Relaxed point defects in Ba3Se6Sr2In2 (R-3m)

Each is one defect in a periodic cell, named by the atoms that it adds and removes. Nearby atoms may have rearranged, and its site needn't be the most stable one. Unless it was free, the lattice is the bulk crystal's, which may come from another functional.

Se in place of one In atom (Ba21In13Se43Sr14, charge +1), relaxed in r2SCAN:
91
Lattice="-9.1085 -7.8882 0 2.2771 -11.8323 0 -4.5542 -2.6294 23.9319" pbc="T T T"
Ba -4.576 -15.797 0.002
Ba -6.853 -11.854 0.006
Ba -2.294 -11.852 0.001
Ba 2.26 -11.842 0.005
Ba -4.576 -7.906 0.003
Ba -0.02 -7.906 0.003
Se -6.857 -14.487 1.976
Se -2.286 -14.49 1.971
Se -4.572 -10.536 1.965
Se -0.019 -10.54 1.981
Se -6.851 -6.577 1.981
Se -2.301 -6.588 1.971
Se -0.015 -2.642 1.966
Ba -4.567 -13.172 3.927
Ba -0.004 -13.185 3.942
Ba -6.834 -9.197 3.938
Ba -2.303 -9.224 3.943
Ba -0.032 -5.262 3.939
Ba -6.864 -17.104 3.959
Ba -4.57 -5.282 3.97
Se -4.58 -15.816 5.941
Se -2.247 -11.902 5.926
Se -6.851 -11.786 5.878
Se -0.071 -7.885 5.927
Se -9.133 -7.915 5.962
Se -4.56 -7.905 5.981
Se -2.297 -3.955 6.001
Sr -6.878 -14.344 7.553
Sr -4.449 -10.611 7.623
Sr -0.002 -10.562 7.685
Sr -9.132 -10.486 7.739
Sr -6.909 -6.645 7.744
Sr -2.315 -6.557 7.736
Sr -2.341 -14.524 7.759
Se -6.98 -16.805 9.247
Se -6.61 -9.471 9.334
Se -4.68 -13.193 9.465
Se -0.133 -13.201 9.531
Se -9.073 -13.086 9.522
Se -2.154 -9.187 9.516
Se -4.756 -5.361 9.532
In -4.906 -15.852 10.91
In -8.946 -15.837 10.933
In -6.722 -11.773 10.862
In -4.636 -7.922 10.973
In -1.835 -11.633 11.181
In -2.072 -3.821 11.26
Se -8.303 -7.391 11.583
In -2.687 -14.396 12.562
In -8.842 -9.981 12.562
In -8.5 -18.492 12.678
In -2.081 -6.837 12.737
In -7.002 -14.093 12.793
In -4.374 -10.554 12.769
In -6.986 -6.656 13.62
Se -11.17 -9.08 14.326
Se -4.845 -5.391 14.334
Se -4.649 -13.167 14.409
Se -2.387 -9.185 14.43
Se -9.117 -13.294 14.467
Se -6.827 -17.137 14.621
Se -6.835 -9.181 14.598
Sr -11.361 -11.806 16.102
Sr -2.25 -11.836 16.128
Sr -9.174 -15.816 16.264
Sr -4.584 -15.741 16.293
Sr -6.881 -11.877 16.254
Sr -4.545 -7.914 16.295
Sr -9.179 -7.935 16.388
Se -2.249 -14.468 17.882
Se -11.41 -14.428 17.946
Se -9.177 -18.43 18.004
Se -6.869 -14.476 18
Se -9.163 -10.581 17.979
Se -4.558 -10.569 17.952
Se -6.849 -6.574 18.003
Ba -11.423 -17.105 19.99
Ba -6.86 -17.114 20.005
Ba -9.14 -13.169 20.007
Ba -4.555 -13.163 19.977
Ba -11.422 -9.228 20.001
Ba -6.845 -9.229 19.984
Ba -4.57 -5.259 19.978
Se -11.411 -19.735 21.943
Se -9.138 -15.798 21.947
Se -4.569 -15.787 21.937
Se -6.844 -11.855 21.937
Se -9.13 -7.918 21.938
Se -4.575 -7.9 21.935
Se -11.414 -11.85 21.952
Ba -6.848 -6.593 23.922

Ba in place of one Se atom (Ba22In14Se41Sr14, charge +2), loosely relaxed in r2SCAN:
91
Lattice="-9.1085 -7.8882 0 2.2771 -11.8323 0 -4.5542 -2.6294 23.9319" pbc="T T T"
Se -2.259 -14.454 1.94
Se -6.812 -14.45 1.946
Se -6.805 -6.552 1.948
Se -2.264 -6.562 1.949
Se 0.022 -2.61 1.943
Se -4.525 -10.51 1.95
Se 0.014 -10.499 1.96
Ba -6.799 -17.067 3.872
Ba -4.519 -13.15 3.879
Ba 0.015 -13.144 3.872
Ba -6.791 -9.179 3.861
Ba -2.26 -9.178 3.892
Ba -4.52 -5.235 3.896
Ba 0.017 -5.233 3.87
Se -6.785 -11.805 5.846
Se -2.255 -11.826 5.895
Se -9.083 -7.884 5.858
Se 0.036 -7.857 5.883
Se -2.25 -3.924 5.915
Se -4.477 -15.783 5.968
Se -4.517 -7.805 5.982
Sr 0.04 -10.503 7.534
Sr -6.925 -6.62 7.539
Sr -6.79 -14.414 7.551
Sr -2.211 -14.392 7.642
Sr -9.028 -10.517 7.56
Sr -4.542 -10.481 7.556
Sr -2.145 -6.532 7.628
Se -6.858 -17.039 9.394
Se -8.948 -13.105 9.398
Se 0.136 -13.056 9.374
Se -4.599 -13.018 9.4
Se -2.164 -9.299 9.373
Se -6.817 -9.177 9.427
In -2.212 -3.931 10.412
In -8.983 -15.839 10.894
In -9.21 -7.895 10.894
In -5.047 -15.252 10.98
In -2.206 -11.837 10.982
In -6.843 -11.713 11.013
In -4.324 -8.778 11.075
Ba -4.808 -5.538 11.514
In -9.426 -10.648 12.721
In -9.159 -18.357 12.934
In -1.867 -6.625 12.874
In -2.032 -14.313 12.976
In -6.96 -14.39 13.053
In -7.393 -6.891 13.067
In -4.645 -10.702 13.229
Se -4.58 -13.208 14.445
Se -2.244 -9.199 14.43
Se -6.951 -17.11 14.502
Se -9.079 -13.191 14.484
Se -6.893 -9.292 14.484
Se -11.4 -9.158 14.467
Se -4.491 -5.127 14.612
Sr -4.561 -7.842 16.202
Sr -9.151 -15.808 16.341
Sr -4.548 -15.805 16.273
Sr -11.397 -11.815 16.312
Sr -6.841 -11.838 16.322
Sr -2.288 -11.822 16.297
Sr -9.133 -7.926 16.34
Se -9.123 -18.427 18.011
Se -11.398 -14.46 17.995
Se -6.838 -14.472 17.983
Se -2.288 -14.438 18.001
Se -9.115 -10.533 18.008
Se -4.557 -10.495 17.958
Se -6.844 -6.587 17.974
Ba -11.399 -17.088 19.992
Ba -6.828 -17.092 19.994
Ba -9.112 -13.155 20.001
Ba -4.558 -13.135 19.985
Ba -11.393 -9.205 20.012
Ba -6.82 -9.201 19.989
Ba -4.563 -5.254 19.981
Se -11.388 -19.712 21.94
Se -9.104 -15.777 21.934
Se -4.549 -15.767 21.932
Se -11.385 -11.832 21.941
Se -6.827 -11.827 21.935
Se -9.097 -7.885 21.934
Se -4.549 -7.878 21.937
Ba -11.378 -22.337 23.897
Ba -9.095 -18.399 23.889
Ba -11.373 -14.455 23.894
Ba -6.817 -14.454 23.891
Ba -9.096 -10.509 23.893
Ba -4.547 -10.508 23.896
Ba -6.82 -6.564 23.893

Ba in place of one Se atom (Ba22In14Se41Sr14, charge +4), relaxed in r2SCAN:
91
Lattice="-9.1085 -7.8882 0 2.2771 -11.8323 0 -4.5542 -2.6294 23.9319" pbc="T T T"
Se -6.833 -14.468 1.952
Se -2.286 -14.471 1.954
Se -4.547 -10.521 1.953
Se 0.003 -10.517 1.957
Se -6.813 -6.575 1.953
Se -2.28 -6.559 1.955
Se 0.002 -2.625 1.954
Ba -6.811 -17.099 3.838
Ba -0.011 -13.159 3.837
Ba -6.817 -9.21 3.848
Ba -2.278 -9.185 3.836
Ba 0.003 -5.246 3.849
Ba -4.564 -13.155 3.85
Ba -4.552 -5.258 3.882
Se -6.826 -11.832 5.889
Se -2.286 -11.771 5.874
Se -9.149 -7.932 5.876
Se 0.067 -7.903 5.876
Se -4.488 -15.814 6.031
Se -4.555 -7.813 6.027
Se -2.333 -3.978 6.027
Sr -2.275 -14.242 7.503
Sr 0.009 -10.516 7.544
Sr -7.019 -6.685 7.506
Sr -2.085 -6.679 7.499
Sr -6.791 -14.433 7.565
Sr -9.094 -10.56 7.56
Sr -4.587 -10.5 7.557
Se -6.893 -17.051 9.447
Se -9.054 -13.164 9.443
Se -4.552 -13.088 9.439
Se 0.07 -13.113 9.435
Se -2.253 -9.274 9.436
Se -6.852 -9.245 9.449
In -9.1 -15.87 10.893
In -2.175 -11.782 10.904
In -9.21 -7.826 10.912
In -6.815 -11.818 10.962
In -5.115 -15.328 11.117
In -10.732 -11.54 11.081
In -4.602 -8.61 11.093
Ba -4.554 -5.268 11.279
In -9.112 -18.413 12.939
In -7.175 -14.501 12.994
In -2.173 -14.138 12.979
In -4.432 -10.78 13.03
In -8.951 -10.294 13.022
In -2.029 -6.839 12.959
In -7.161 -6.658 12.997
Se -6.916 -17.069 14.44
Se -9.058 -13.221 14.44
Se -4.5 -13.061 14.44
Se -2.28 -9.283 14.439
Se -6.927 -9.227 14.434
Se -11.317 -9.144 14.429
Se -4.565 -5.26 14.437
Sr -4.531 -15.798 16.265
Sr -11.418 -11.846 16.263
Sr -6.825 -11.844 16.345
Sr -4.548 -7.861 16.268
Sr -9.118 -15.811 16.367
Sr -2.247 -11.823 16.366
Sr -9.132 -7.875 16.371
Se -11.393 -14.461 17.94
Se -6.812 -14.478 17.943
Se -2.275 -14.472 17.939
Se -9.128 -10.539 17.939
Se -4.555 -10.498 17.945
Se -6.827 -6.572 17.938
Se -9.108 -18.409 18.011
Ba -11.397 -17.085 20.008
Ba -6.816 -17.091 20.007
Ba -9.109 -13.154 19.988
Ba -4.549 -13.149 19.988
Ba -11.386 -9.22 20.006
Ba -6.833 -9.203 19.988
Ba -4.554 -5.262 19.989
Se -11.389 -19.725 21.921
Se -9.106 -15.778 21.92
Se -4.546 -15.772 21.923
Se -11.384 -11.842 21.924
Se -6.829 -11.839 21.911
Se -9.106 -7.893 21.919
Se -4.561 -7.886 21.924
Ba -9.108 -18.411 23.878
Ba -11.386 -14.465 23.886
Ba -6.829 -14.463 23.884
Ba -9.101 -10.521 23.88
Ba -4.559 -10.519 23.883
Ba -6.832 -6.572 23.883
Ba -4.55 -2.63 23.888

Ba in place of one Se atom (Ba22In14Se41Sr14, charge -2), loosely relaxed in r2SCAN:
91
Lattice="-9.1085 -7.8882 0 2.2771 -11.8323 0 -4.5542 -2.6294 23.9319" pbc="T T T"
Ba -4.549 -15.782 0.004
Ba -2.276 -3.952 0.019
Se -6.822 -14.459 1.974
Se -2.277 -14.433 2.012
Se -4.556 -10.506 1.974
Se 0.003 -10.515 1.974
Se -6.86 -6.585 2.029
Se -2.249 -6.585 2.025
Se -0.006 -2.627 1.978
Ba -6.833 -17.09 3.908
Ba -4.553 -13.141 3.907
Ba 0.002 -13.148 3.908
Ba -6.835 -9.201 3.905
Ba -2.282 -9.202 3.904
Ba -4.555 -5.258 3.882
Ba 0.003 -5.261 3.908
Se -4.555 -15.773 5.932
Se -6.832 -11.829 5.943
Se -2.275 -11.828 5.941
Se -9.112 -7.887 5.946
Se -4.558 -7.889 5.937
Se 0 -7.89 5.945
Se -2.277 -3.943 5.936
Sr -6.83 -14.463 7.679
Sr -2.28 -14.461 7.673
Sr -9.111 -10.519 7.677
Sr -4.555 -10.52 7.68
Sr -0.001 -10.519 7.682
Sr -6.833 -6.571 7.673
Sr -2.279 -6.574 7.674
Se -4.554 -5.26 9.447
Se -6.828 -17.096 9.453
Se -9.109 -13.151 9.451
Se -4.552 -13.151 9.453
Se 0 -13.153 9.454
Se -6.833 -9.203 9.45
Se -2.28 -9.202 9.452
In -9.112 -15.772 11.01
In -4.556 -15.774 11.01
In -6.835 -11.828 11.009
In -2.279 -11.827 11.01
In -9.109 -7.883 11.013
In -4.559 -7.886 11.009
In -2.28 -3.94 11.009
In -9.108 -18.411 12.939
In -6.829 -14.469 12.936
In -2.273 -14.464 12.936
In -9.109 -10.52 12.939
In -4.559 -10.519 12.937
In -6.83 -6.578 12.94
In -2.276 -6.576 12.927
Se -6.833 -17.089 14.467
Se -9.111 -13.151 14.465
Se -4.558 -13.145 14.472
Se -11.388 -9.2 14.469
Se -6.837 -9.204 14.471
Se -2.286 -9.197 14.459
Se -4.548 -5.252 14.458
Sr -9.108 -15.782 16.268
Sr -4.555 -15.781 16.265
Sr -11.383 -11.831 16.266
Sr -6.836 -11.838 16.269
Sr -2.28 -11.825 16.264
Sr -9.109 -7.885 16.3
Sr -4.558 -7.886 16.266
Se -9.139 -18.395 17.948
Se -6.803 -6.56 17.943
Se -11.387 -14.463 17.987
Se -6.83 -14.484 17.999
Se -2.269 -14.457 17.991
Se -9.11 -10.544 17.959
Se -4.571 -10.516 17.992
Ba -11.366 -17.106 20.018
Ba -6.836 -17.144 20.016
Ba -9.106 -13.126 20.023
Ba -4.556 -13.148 20.023
Ba -11.377 -9.19 19.988
Ba -6.847 -9.197 20.004
Ba -4.578 -5.274 20.02
Se -11.403 -11.841 21.935
Se -11.405 -19.721 21.953
Se -9.117 -15.755 21.952
Se -4.538 -15.766 21.967
Se -6.823 -11.859 21.953
Ba -9.107 -7.876 21.975
Se -4.537 -7.889 21.952
Ba -11.386 -14.453 23.901
Ba -6.836 -14.479 23.904
Ba -13.632 -10.503 23.905
Ba -9.105 -10.485 23.925
Ba -4.58 -10.501 23.904

Ba in place of one Se atom (Ba22In14Se41Sr14, charge +3, atomic moments summing to 0.2 μB), relaxed in r2SCAN:
91
Lattice="-9.1085 -7.8882 0 2.2771 -11.8323 0 -4.5542 -2.6294 23.9319" pbc="T T T"
Se -6.82 -14.461 1.943
Se -2.265 -14.46 1.942
Se -4.536 -10.513 1.944
Se -6.815 -6.562 1.946
Se -2.272 -6.568 1.947
Se 0.011 -2.618 1.945
Se 0.01 -10.508 1.952
Ba -6.805 -9.193 3.849
Ba -6.813 -17.079 3.856
Ba -4.536 -13.15 3.855
Ba 0.008 -13.144 3.858
Ba -2.267 -9.192 3.864
Ba -4.535 -5.248 3.875
Ba 0.01 -5.246 3.851
Se -6.806 -11.821 5.854
Se -2.263 -11.829 5.898
Se -9.091 -7.883 5.882
Se 0.023 -7.871 5.893
Se -2.274 -3.94 5.943
Se -4.504 -15.787 5.953
Se -4.533 -7.837 5.961
Sr -6.796 -14.426 7.535
Sr -9.053 -10.523 7.531
Sr -4.558 -10.508 7.536
Sr 0.019 -10.504 7.532
Sr -6.897 -6.613 7.543
Sr -2.25 -14.386 7.583
Sr -2.177 -6.577 7.568
Se -6.889 -17.035 9.425
Se -8.989 -13.117 9.409
Se -4.593 -13.065 9.424
Se 0.119 -13.075 9.402
Se -2.236 -9.291 9.415
Se -6.82 -9.247 9.433
In -9.051 -15.874 10.903
In -6.837 -11.801 10.942
In -2.197 -11.788 10.935
In -9.205 -7.851 10.913
In -1.742 -3.679 10.888
In -5.101 -15.324 11.043
In -4.512 -8.665 11.059
Ba -4.62 -5.351 11.327
In -9.128 -18.416 12.946
In -1.982 -6.826 12.948
In -7.073 -14.427 13.024
In -2.208 -14.182 12.994
In -9.029 -10.431 12.989
In -7.218 -6.713 13.029
In -4.596 -10.756 13.091
Se -6.918 -9.28 14.447
Se -2.264 -9.257 14.449
Se -11.365 -9.157 14.443
Se -6.925 -17.093 14.468
Se -9.072 -13.199 14.465
Se -4.566 -13.116 14.461
Se -4.563 -5.215 14.509
Sr -4.555 -7.855 16.25
Sr -4.545 -15.807 16.275
Sr -11.429 -11.841 16.274
Sr -2.266 -11.825 16.345
Sr -9.13 -15.813 16.359
Sr -6.844 -11.849 16.359
Sr -9.144 -7.896 16.358
Se -9.118 -18.417 18.012
Se -11.398 -14.464 17.957
Se -6.826 -14.483 17.968
Se -2.288 -14.461 17.964
Se -9.136 -10.539 17.964
Se -4.56 -10.498 17.952
Se -6.839 -6.586 17.951
Ba -11.398 -17.086 20
Ba -6.822 -17.099 20.004
Ba -9.117 -13.155 19.992
Ba -4.552 -13.146 19.987
Ba -11.391 -9.216 20.006
Ba -6.836 -9.201 19.986
Ba -4.56 -5.263 19.983
Se -11.39 -19.72 21.927
Se -9.105 -15.776 21.923
Se -4.547 -15.77 21.924
Se -11.388 -11.839 21.929
Se -6.829 -11.835 21.917
Se -9.105 -7.893 21.925
Se -4.557 -7.886 21.927
Ba -9.1 -18.404 23.892
Ba -11.379 -14.462 23.9
Ba -6.823 -14.459 23.898
Ba -9.1 -10.516 23.895
Ba -4.553 -10.513 23.899
Ba -6.826 -6.571 23.896
Ba -4.548 -2.624 23.901

Ba in place of one Se atom (Ba22In14Se41Sr14, charge -1, atomic moments summing to 1.1 μB), relaxed in r2SCAN:
91
Lattice="-9.1085 -7.8882 0 2.2771 -11.8323 0 -4.5542 -2.6294 23.9319" pbc="T T T"
Ba -4.669 -15.703 0.129
Ba -4.553 -8.039 0.138
Ba -2.158 -3.88 0.137
Se -6.878 -14.438 2.022
Se -2.275 -14.445 2.038
Se -4.546 -10.574 2.025
Se 0.002 -10.514 1.981
Se -6.842 -6.574 2.028
Se -2.272 -6.58 2.027
Se 0.041 -2.594 2.02
Ba -4.555 -5.26 3.947
Ba -6.843 -17.097 3.954
Ba -4.561 -13.167 3.972
Ba 0.001 -13.139 3.95
Ba -6.82 -9.205 3.973
Ba -2.267 -9.216 3.956
Ba -0.007 -5.251 3.971
Se -4.562 -15.783 5.959
Se -6.833 -11.83 5.971
Se -2.276 -11.83 5.963
Se -9.111 -7.884 5.962
Se -4.546 -7.889 5.956
Se -0.002 -7.887 5.96
Se -2.281 -3.934 5.957
Sr -6.833 -14.467 7.703
Sr -2.28 -14.464 7.696
Sr -9.114 -10.517 7.702
Sr -4.552 -10.518 7.702
Sr -0.002 -10.519 7.705
Sr -6.829 -6.576 7.697
Sr -2.28 -6.572 7.696
Se -6.828 -17.097 9.465
Se -9.109 -13.151 9.462
Se -4.554 -13.15 9.463
Se -0.002 -13.149 9.465
Se -6.833 -9.204 9.463
Se -2.278 -9.201 9.464
Se -4.553 -5.259 9.462
In -9.115 -15.775 11.008
In -4.557 -15.772 11.01
In -6.838 -11.83 11.011
In -2.28 -11.825 11.011
In -9.108 -7.883 11.009
In -4.559 -7.882 11.006
In -2.279 -3.939 11.006
In -9.1 -18.41 12.911
In -6.834 -14.472 12.903
In -2.271 -14.465 12.902
In -9.116 -10.513 12.91
In -4.558 -10.512 12.901
In -6.832 -6.582 12.909
In -2.277 -6.573 12.896
Se -9.116 -13.149 14.438
Se -4.555 -13.145 14.438
Se -2.282 -9.197 14.441
Se -4.552 -5.256 14.442
Se -6.843 -17.088 14.454
Se -11.385 -9.209 14.454
Se -6.828 -9.191 14.452
Sr -9.127 -15.765 16.221
Sr -4.558 -15.776 16.206
Sr -11.384 -11.848 16.226
Sr -6.834 -11.821 16.205
Sr -2.275 -11.831 16.207
Sr -9.108 -7.887 16.244
Sr -4.541 -7.877 16.224
Se -9.122 -18.398 17.938
Se -2.305 -14.489 17.948
Se -6.837 -14.418 17.939
Se -9.11 -10.537 17.933
Se -4.525 -10.537 17.946
Se -6.816 -6.569 17.937
Se -11.387 -14.466 17.984
Ba -6.833 -16.952 19.849
Ba -11.489 -9.255 19.864
Ba -6.731 -9.266 19.872
Ba -11.359 -17.099 20.001
Ba -9.119 -13.108 19.999
Ba -4.55 -13.146 19.998
Ba -4.581 -5.286 20.001
Se -11.399 -19.715 21.947
Se -9.099 -15.767 21.948
Se -11.396 -11.833 21.944
Se -4.545 -15.785 21.959
Se -6.838 -11.852 21.956
Ba -9.106 -7.878 22.002
Se -4.542 -7.895 21.956
Ba -11.358 -22.318 23.914
Ba -11.392 -14.463 23.918
Ba -6.817 -14.505 23.918
Ba -4.584 -10.508 23.915

Ba in place of one In atom (Ba22In13Se42Sr14, charge +1), relaxed in r2SCAN:
91
Lattice="-9.1085 -7.8882 0 2.2771 -11.8323 0 -4.5542 -2.6294 23.9319" pbc="T T T"
Ba -4.556 -7.892 -0.002
Se -6.831 -14.465 1.974
Se -2.278 -14.463 1.974
Se -4.556 -10.522 1.972
Se -0.001 -10.519 1.971
Se -6.833 -6.575 1.974
Se -2.278 -6.576 1.971
Se 0 -2.63 1.971
Ba -6.831 -17.095 3.931
Ba -4.555 -13.149 3.934
Ba -0.001 -13.149 3.93
Ba -6.832 -9.205 3.93
Ba -2.283 -9.205 3.929
Ba -4.553 -5.26 3.929
Ba -0.002 -5.262 3.928
Se -4.558 -15.785 5.937
Se -6.838 -11.829 5.935
Se -2.273 -11.835 5.934
Se -9.109 -7.891 5.948
Se -4.561 -7.885 5.94
Se -0.004 -7.895 5.936
Se -2.272 -3.944 5.938
Sr -6.838 -14.466 7.664
Sr -2.272 -14.466 7.664
Sr -9.107 -10.519 7.684
Sr -4.557 -10.516 7.664
Sr -0.003 -10.522 7.679
Sr -6.834 -6.573 7.683
Sr -2.279 -6.574 7.673
Se -4.555 -13.153 9.428
Se -2.278 -9.211 9.447
Se -6.842 -17.042 9.474
Se -9.104 -13.151 9.457
Se -0.043 -13.171 9.485
Se -6.783 -9.229 9.482
Se -4.556 -5.258 9.457
In -9.071 -15.716 10.957
In -4.512 -15.718 10.963
In -6.81 -11.891 10.956
In -2.338 -11.821 10.954
In -4.519 -7.962 10.972
In -2.362 -3.933 10.972
Ba -9.111 -7.883 11.48
In -6.752 -14.552 12.897
In -2.25 -14.356 12.896
In -4.67 -10.556 12.89
In -2.268 -6.581 12.87
In -9.536 -18.153 12.958
In -9.102 -11.005 12.964
In -6.408 -6.35 12.97
Se -6.831 -17.119 14.378
Se -11.362 -9.185 14.367
Se -6.866 -9.196 14.377
Se -9.097 -13.212 14.529
Se -4.552 -13.147 14.453
Se -2.337 -9.172 14.531
Se -4.51 -5.208 14.523
Sr -4.581 -15.767 16.244
Sr -2.269 -11.859 16.24
Sr -6.81 -11.818 16.244
Sr -9.111 -7.89 16.197
Sr -9.088 -15.81 16.272
Sr -11.363 -11.8 16.266
Sr -4.592 -7.885 16.267
Se -9.103 -18.422 17.969
Se -11.387 -14.462 17.973
Se -6.829 -14.462 17.979
Se -2.275 -14.463 17.974
Se -9.097 -10.508 17.97
Se -4.552 -10.517 17.975
Se -6.845 -6.572 17.968
Ba -11.377 -17.094 19.979
Ba -6.835 -17.099 19.986
Ba -9.11 -13.148 19.978
Ba -4.552 -13.149 19.984
Ba -11.379 -9.203 19.986
Ba -6.835 -9.201 19.985
Ba -4.554 -5.261 19.978
Se -11.386 -19.723 21.944
Se -9.109 -15.775 21.942
Se -4.553 -15.779 21.943
Se -11.386 -11.838 21.943
Se -6.831 -11.835 21.943
Se -4.55 -7.89 21.941
Se -9.106 -7.891 21.951
Ba -9.109 -18.406 23.927
Ba -11.384 -14.465 23.928
Ba -6.835 -14.467 23.927
Ba -4.554 -10.517 23.928
Ba -6.831 -6.576 23.929
Ba -4.552 -2.631 23.927

Sr in place of one Se atom (Ba21In14Se41Sr15, charge +2), loosely relaxed in r2SCAN:
91
Lattice="-9.1085 -7.8882 0 2.2771 -11.8323 0 -4.5542 -2.6294 23.9319" pbc="T T T"
Se -6.832 -14.466 1.954
Se -2.269 -14.472 1.95
Se -4.543 -10.521 1.956
Se 0.003 -10.518 1.971
Se -6.822 -6.564 1.954
Se -2.284 -6.574 1.954
Se 0.004 -2.622 1.959
Ba -6.819 -17.085 3.885
Ba -4.544 -13.164 3.876
Ba 0.002 -13.16 3.885
Ba -6.813 -9.192 3.873
Ba -2.281 -9.198 3.889
Ba -4.546 -5.257 3.91
Ba -0.009 -5.253 3.874
Se -6.823 -11.828 5.849
Se -2.274 -11.863 5.906
Se -9.08 -7.881 5.903
Se -0.01 -7.872 5.906
Se -4.515 -15.797 5.965
Se -4.542 -7.845 5.982
Se -2.3 -3.956 5.968
Sr 0.003 -10.519 7.549
Sr -6.817 -14.429 7.556
Sr -9.076 -10.534 7.559
Sr -4.565 -10.534 7.556
Sr -2.279 -14.429 7.689
Sr -6.865 -6.597 7.66
Sr -2.215 -6.576 7.674
Se -6.924 -17.053 9.379
Se -8.98 -13.122 9.4
Se -4.619 -13.058 9.419
Se 0.082 -13.066 9.39
Se -6.853 -9.296 9.4
Se -2.235 -9.309 9.402
In -1.968 -3.815 10.685
In -4.88 -15.545 10.759
In -8.988 -15.841 10.915
In -2.23 -11.74 10.938
In -4.555 -8.46 10.857
In -9.211 -7.921 10.906
In -6.816 -11.8 10.991
Sr -4.564 -5.343 11.713
In -9.117 -18.39 12.935
In -6.765 -14.439 12.95
In -9.194 -10.554 12.902
In -1.83 -6.732 12.935
In -2.271 -14.093 12.961
In -7.254 -6.757 12.981
In -4.577 -10.52 13.083
Se -4.537 -13.132 14.45
Se -6.9 -9.247 14.418
Se -2.197 -9.187 14.434
Se -11.412 -9.147 14.439
Se -6.888 -17.127 14.462
Se -9.063 -13.16 14.455
Se -4.598 -5.233 14.644
Sr -4.556 -7.872 16.243
Sr -9.097 -15.776 16.312
Sr -4.561 -15.79 16.278
Sr -11.409 -11.834 16.254
Sr -6.834 -11.828 16.28
Sr -2.268 -11.806 16.3
Sr -9.13 -7.904 16.307
Se -9.11 -18.405 18.001
Se -11.384 -14.466 17.973
Se -6.824 -14.453 17.977
Se -2.282 -14.443 17.978
Se -9.118 -10.531 17.97
Se -4.558 -10.508 17.962
Se -6.844 -6.589 17.978
Ba -11.393 -17.084 19.998
Ba -6.821 -17.09 19.998
Ba -9.115 -13.151 19.991
Ba -4.55 -13.143 19.996
Ba -11.389 -9.212 19.999
Ba -6.834 -9.205 19.988
Ba -4.557 -5.26 19.98
Se -11.384 -19.718 21.94
Se -9.104 -15.778 21.937
Se -4.548 -15.776 21.935
Se -11.39 -11.835 21.935
Se -6.832 -11.835 21.933
Se -9.107 -7.889 21.938
Se -4.557 -7.891 21.933
Ba -9.107 -18.405 23.899
Ba -11.388 -14.461 23.9
Ba -6.823 -14.461 23.902
Ba -2.277 -14.461 23.904
Ba -9.107 -10.523 23.898
Ba -4.557 -10.521 23.903
Ba -6.821 -6.574 23.898

Sr in place of one Se atom (Ba21In14Se41Sr15, charge +4), loosely relaxed in r2SCAN:
91
Lattice="-9.1085 -7.8882 0 2.2771 -11.8323 0 -4.5542 -2.6294 23.9319" pbc="T T T"
Se -2.327 -14.49 1.916
Se -6.813 -14.409 1.924
Se -4.5 -10.554 1.926
Se -2.27 -6.578 1.936
Se 0.048 -10.531 2.006
Se -6.855 -6.606 2.006
Se -0.004 -2.596 2.008
Ba -6.805 -16.91 3.738
Ba -0.161 -13.228 3.73
Ba -6.68 -9.314 3.742
Ba -4.543 -13.152 3.912
Ba -2.249 -9.189 3.865
Ba -4.538 -5.288 3.854
Ba -0.019 -5.268 3.857
Se -4.484 -15.828 5.931
Se -6.893 -11.884 5.931
Se -2.242 -11.759 5.95
Se 0.021 -7.987 5.939
Se -4.611 -7.865 5.91
Se -2.205 -3.896 5.919
Sr -9.157 -7.905 7.142
Sr -2.275 -6.583 7.621
Sr -6.765 -14.653 7.684
Sr -2.151 -14.33 7.683
Sr -4.728 -10.491 7.674
Sr -9.086 -11.221 7.992
Sr -6.236 -6.234 7.978
Sr -0.606 -10.179 8.052
Se -6.816 -17.46 9.008
Se 0.301 -13 9.034
Se -7.139 -9.034 8.97
Se -4.552 -13.16 9.455
Se -9.085 -13.605 9.612
Se -2.715 -8.995 9.614
Se -4.18 -5.02 9.606
In -9.09 -7.903 10.869
In -4.295 -15.552 11.166
In -6.745 -12.181 11.179
In -2.643 -11.721 11.185
In -9.468 -15.823 11.296
In -4.437 -7.545 11.288
In -2.057 -4.178 11.251
In -9.057 -18.551 12.859
In -9.016 -10.41 12.876
In -6.977 -6.554 12.871
In -6.865 -14.646 12.981
In -2.112 -14.407 12.986
In -4.685 -10.37 12.992
In -2.28 -6.541 13.232
Se -6.877 -17.099 14.415
Se -9.113 -13.196 14.412
Se -4.558 -13.142 14.359
Se -11.371 -9.229 14.418
Se -6.818 -9.155 14.421
Se -2.326 -9.158 14.408
Se -4.48 -5.213 14.434
Sr -4.54 -15.757 16.23
Sr -6.819 -11.847 16.233
Sr -2.293 -11.825 16.227
Sr -9.122 -15.791 16.277
Sr -11.354 -11.828 16.28
Sr -9.11 -7.884 16.273
Sr -4.554 -7.858 16.274
Se -9.115 -18.419 17.937
Se -6.82 -14.465 17.927
Se -2.272 -14.45 17.931
Se -9.085 -10.511 17.939
Se -4.556 -10.516 17.928
Se -6.836 -6.555 17.934
Se -11.381 -14.457 17.963
Ba -6.83 -17.087 19.946
Ba -9.094 -13.149 19.949
Ba -4.555 -13.149 19.944
Ba -6.821 -9.198 19.949
Ba -11.384 -17.098 19.951
Ba -11.382 -9.2 19.95
Ba -4.551 -5.254 19.951
Se -11.393 -19.732 21.916
Se -9.104 -15.78 21.917
Se -4.54 -15.784 21.915
Se -11.379 -11.822 21.917
Se -6.825 -11.831 21.915
Se -9.103 -7.887 21.911
Se -4.547 -7.888 21.916
Ba -9.118 -18.424 23.813
Ba -11.386 -14.452 23.82
Ba -6.81 -14.467 23.815
Ba -9.094 -10.507 23.838
Ba -4.559 -10.517 23.839
Ba -6.819 -6.591 23.835
Ba -4.55 -2.633 23.853
